Relaxed structures from a DFT study of Ti(N(CH3)2)2 adsorbed on Al-terminated γ-TiAl(110)

They can include metastable forms and reference structures, such as a clean host or a free molecule. Learned potentials proposed many of the starting structures, and made any amorphous part.

A slab (Al48C4H12N2Ti37, net moment 0.2 μB), relaxed in rev-vdW-DF2 with the first 48 atoms held:
103
Lattice="12.1905 0 0 -4.0635 11.2331 0 0 0 25" pbc="T T F"
Al 0 1.404 6
Al 4.064 1.404 6
Al 8.127 1.404 6
Al 0 4.212 6
Al 4.064 4.212 6
Al 8.127 4.212 6
Al 0 7.021 6
Al 4.064 7.021 6
Al 8.127 7.021 6
Al 0 9.829 6
Al 4.064 9.829 6
Al 8.127 9.829 6
Ti 2.032 0 7.404
Ti 6.095 0 7.404
Ti 10.159 0 7.404
Ti 2.032 2.808 7.404
Ti 6.095 2.808 7.404
Ti 10.159 2.808 7.404
Ti -2.032 5.617 7.404
Ti 2.032 5.617 7.404
Ti 6.095 5.617 7.404
Ti -2.032 8.425 7.404
Ti 2.032 8.425 7.404
Ti 6.095 8.425 7.404
Al 0 1.404 8.808
Al 4.064 1.404 8.808
Al 8.127 1.404 8.808
Al 0 4.212 8.808
Al 4.064 4.212 8.808
Al 8.127 4.212 8.808
Al 0 7.021 8.808
Al 4.064 7.021 8.808
Al 8.127 7.021 8.808
Al 0 9.829 8.808
Al 4.064 9.829 8.808
Al 8.127 9.829 8.808
Ti 2.032 0 10.212
Ti 6.095 0 10.212
Ti 10.159 0 10.212
Ti 2.032 2.808 10.212
Ti 6.095 2.808 10.212
Ti 10.159 2.808 10.212
Ti -2.032 5.617 10.212
Ti 2.032 5.617 10.212
Ti 6.095 5.617 10.212
Ti -2.032 8.425 10.212
Ti 2.032 8.425 10.212
Ti 6.095 8.425 10.212
Al 0.005 1.412 11.627
Al 4.049 1.404 11.633
Al 8.13 1.414 11.633
Al 0.004 4.216 11.633
Al 4.061 4.21 11.633
Al 8.124 4.205 11.634
Al 0.003 7.028 11.634
Al 4.066 7.023 11.633
Al 8.123 7.017 11.633
Al -0.003 9.819 11.633
Al 4.079 9.829 11.632
Al 8.122 9.821 11.627
Ti 1.99 0.002 13.03
Ti 6.096 -0.001 13.033
Ti 10.177 2.805 13.047
Ti -2.032 5.617 13.04
Ti 2.021 5.632 13.036
Ti 6.106 5.601 13.036
Ti -2.05 8.428 13.046
Ti 6.137 11.231 13.029
Ti 2.044 2.804 13.062
Ti 6.06 2.787 13.066
Ti 2.068 8.446 13.067
Ti 6.084 8.429 13.062
Al 8.169 1.425 14.345
Al 4.051 4.234 14.346
Al 8.132 4.203 14.349
Al -0.006 7.031 14.349
Al 4.076 7 14.347
Al -0.042 9.808 14.345
Al 0.014 1.408 14.372
Al 0.004 4.218 14.359
Al 8.122 7.015 14.359
Al 8.112 9.825 14.373
Al 3.991 1.425 14.52
Al 4.137 9.809 14.52
Ti 6.096 -0.001 15.629
N 4.498 1.06 16.444
N 3.638 10.183 16.444
H 9.44 0.11 16.714
H 6.415 1.976 16.695
H 1.722 9.27 16.71
H -1.304 11.137 16.731
H 5.076 3.055 17.024
H 3.062 8.193 17.037
C 5.382 1.997 17.141
C 2.757 9.251 17.151
C 3.384 0.616 17.29
C 4.757 10.634 17.282
H 2.746 1.469 17.589
H 5.397 9.784 17.582
H 3.752 0.121 18.209
H 5.465 1.754 18.214
H 2.68 9.5 18.223
H 4.395 11.134 18.199

A slab (Al48C4H12N2Ti37, net moment 0.3 μB), relaxed in rev-vdW-DF2 with the first 48 atoms held:
103
Lattice="12.1905 0 0 -4.0635 11.2331 0 0 0 25" pbc="T T F"
Al 0 1.404 6
Al 4.064 1.404 6
Al 8.127 1.404 6
Al 0 4.212 6
Al 4.064 4.212 6
Al 8.127 4.212 6
Al 0 7.021 6
Al 4.064 7.021 6
Al 8.127 7.021 6
Al 0 9.829 6
Al 4.064 9.829 6
Al 8.127 9.829 6
Ti 2.032 0 7.404
Ti 6.095 0 7.404
Ti 10.159 0 7.404
Ti 2.032 2.808 7.404
Ti 6.095 2.808 7.404
Ti 10.159 2.808 7.404
Ti -2.032 5.617 7.404
Ti 2.032 5.617 7.404
Ti 6.095 5.617 7.404
Ti -2.032 8.425 7.404
Ti 2.032 8.425 7.404
Ti 6.095 8.425 7.404
Al 0 1.404 8.808
Al 4.064 1.404 8.808
Al 8.127 1.404 8.808
Al 0 4.212 8.808
Al 4.064 4.212 8.808
Al 8.127 4.212 8.808
Al 0 7.021 8.808
Al 4.064 7.021 8.808
Al 8.127 7.021 8.808
Al 0 9.829 8.808
Al 4.064 9.829 8.808
Al 8.127 9.829 8.808
Ti 2.032 0 10.212
Ti 6.095 0 10.212
Ti 10.159 0 10.212
Ti 2.032 2.808 10.212
Ti 6.095 2.808 10.212
Ti 10.159 2.808 10.212
Ti -2.032 5.617 10.212
Ti 2.032 5.617 10.212
Ti 6.095 5.617 10.212
Ti -2.032 8.425 10.212
Ti 2.032 8.425 10.212
Ti 6.095 8.425 10.212
Al 0.004 1.398 11.629
Al 4.051 1.407 11.635
Al 8.129 1.393 11.635
Al -0.004 4.219 11.629
Al 4.061 4.224 11.635
Al 8.14 4.21 11.635
Al -0.002 7.019 11.632
Al 4.067 7.018 11.636
Al 8.127 7.018 11.627
Al 0 9.832 11.627
Al 4.059 9.832 11.636
Al 8.129 9.83 11.632
Ti 10.171 0.002 13.048
Ti 1.992 2.809 13.037
Ti 6.095 2.808 13.04
Ti 10.198 2.808 13.037
Ti 2.019 5.615 13.048
Ti -2.032 8.425 13.023
Ti 2.026 8.429 13.04
Ti 6.101 8.421 13.04
Ti 2.05 0.01 13.059
Ti 6.059 0.02 13.067
Ti 6.132 5.597 13.066
Ti 10.14 5.607 13.059
Al 4.059 7.02 14.349
Al 8.145 7.049 14.338
Al -0.018 9.801 14.338
Al 4.068 9.829 14.349
Al 0.013 1.399 14.375
Al 8.16 1.38 14.351
Al -0.013 4.218 14.375
Al 4.031 4.237 14.351
Al -0.01 7.016 14.352
Al 8.137 9.833 14.352
Al 3.982 1.381 14.533
Al 8.208 4.236 14.533
Ti 6.095 2.808 15.632
N 4.532 1.663 16.453
N 7.655 3.956 16.453
H 6.012 0.134 16.578
H 6.181 5.49 16.571
H 9.223 2.561 16.774
H 2.96 3.054 16.769
C 5.166 0.533 17.16
C 7.022 5.088 17.158
C 3.481 2.247 17.305
C 8.704 3.371 17.307
H 7.74 5.918 17.31
H 0.386 10.934 17.309
H 2.731 1.48 17.579
H 9.456 4.136 17.581
H 5.529 0.845 18.158
H 3.903 2.657 18.241
H 8.279 2.964 18.244
H 6.653 4.777 18.154

A slab (Al48C4H12N2Ti37, net moment 0.3 μB), relaxed in rev-vdW-DF2 with the first 48 atoms held:
103
Lattice="12.1905 0 0 -4.0635 11.2331 0 0 0 25" pbc="T T F"
Al 0 1.404 6
Al 4.064 1.404 6
Al 8.127 1.404 6
Al 0 4.212 6
Al 4.064 4.212 6
Al 8.127 4.212 6
Al 0 7.021 6
Al 4.064 7.021 6
Al 8.127 7.021 6
Al 0 9.829 6
Al 4.064 9.829 6
Al 8.127 9.829 6
Ti 2.032 0 7.404
Ti 6.095 0 7.404
Ti 10.159 0 7.404
Ti 2.032 2.808 7.404
Ti 6.095 2.808 7.404
Ti 10.159 2.808 7.404
Ti -2.032 5.617 7.404
Ti 2.032 5.617 7.404
Ti 6.095 5.617 7.404
Ti -2.032 8.425 7.404
Ti 2.032 8.425 7.404
Ti 6.095 8.425 7.404
Al 0 1.404 8.808
Al 4.064 1.404 8.808
Al 8.127 1.404 8.808
Al 0 4.212 8.808
Al 4.064 4.212 8.808
Al 8.127 4.212 8.808
Al 0 7.021 8.808
Al 4.064 7.021 8.808
Al 8.127 7.021 8.808
Al 0 9.829 8.808
Al 4.064 9.829 8.808
Al 8.127 9.829 8.808
Ti 2.032 0 10.212
Ti 6.095 0 10.212
Ti 10.159 0 10.212
Ti 2.032 2.808 10.212
Ti 6.095 2.808 10.212
Ti 10.159 2.808 10.212
Ti -2.032 5.617 10.212
Ti 2.032 5.617 10.212
Ti 6.095 5.617 10.212
Ti -2.032 8.425 10.212
Ti 2.032 8.425 10.212
Ti 6.095 8.425 10.212
Al 0.007 1.415 11.64
Al 4.059 1.417 11.639
Al 8.124 1.389 11.619
Al -0.014 4.199 11.647
Al 8.129 4.202 11.615
Al -0.001 7.019 11.623
Al 4.059 7.012 11.626
Al 8.132 7.034 11.616
Al 0 9.832 11.632
Al 4.058 9.812 11.626
Al 8.132 9.839 11.635
Al 4.076 4.204 11.653
Ti 6.137 2.799 13.041
Ti 10.118 2.792 13.04
Ti 6.163 5.612 13.019
Ti 10.109 5.612 13.009
Ti -2.03 8.434 13.035
Ti 6.103 8.411 13.039
Ti 2.047 11.206 13.025
Ti 6.068 11.212 13.029
Ti 2.043 0.033 13.056
Ti 2.013 5.572 13.094
Ti 2.021 8.388 13.057
Ti 2.03 2.877 13.199
Al -0.042 1.385 14.326
Al 4.11 1.39 14.33
Al -0.029 7.014 14.317
Al 4.08 7.003 14.309
Al 8.126 9.834 14.348
Al 8.123 1.379 14.364
Al 8.134 4.206 14.384
Al 8.14 7.029 14.354
Al -0.004 9.826 14.357
Al 4.066 9.8 14.356
Al -0.212 4.173 14.537
Al 4.272 4.179 14.533
Ti 2.028 5.157 15.685
N 0.191 4.479 16.5
N 3.865 4.481 16.498
H -0.857 6.33 16.687
H 4.913 6.332 16.69
H 0.952 2.507 16.772
H 3.1 2.511 16.768
C -0.706 5.389 17.237
C 4.763 5.389 17.236
C 0.307 3.233 17.286
C 3.75 3.234 17.28
H -0.687 2.764 17.418
H 4.743 2.762 17.407
H -1.701 4.925 17.378
H 5.759 4.925 17.375
H -0.294 5.629 18.234
H 4.353 5.626 18.235
H 0.724 3.432 18.29
H 3.337 3.432 18.287
